Relaxed crystal structures

LiLuH3 (P63/mmc), relaxed in r2SCAN:
{"group": "P6_3/mmc", "cell": {"a": 3.553, "c": 9.27}, "sites": [["Lu", "2a", 0, 0, 0], ["Li", "2c", "1/3", "2/3", 0.25], ["H", "2b", 0, 0, 0.25], ["H", "4f", "1/3", "2/3", 0.0613]]}

LuZrH3 (R-3m), relaxed in r2SCAN:
{"group": "R-3m", "cell": {"a": 3.421, "c": 67.844}, "sites": [["Lu", "6c", 0, 0, 0.3551], ["Lu", "6c", 0, 0, 0.0642], ["Zr", "6c", 0, 0, 0.2267], ["Zr", "6c", 0, 0, 0.1452], ["H", "6c", 0, 0, 0.3232], ["H", "6c", 0, 0, 0.3868], ["H", "6c", 0, 0, 0.0327], ["H", "6c", 0, 0, 0.0965], ["H", "6c", 0, 0, 0.2575], ["H", "6c", 0, 0, 0.1762]]}
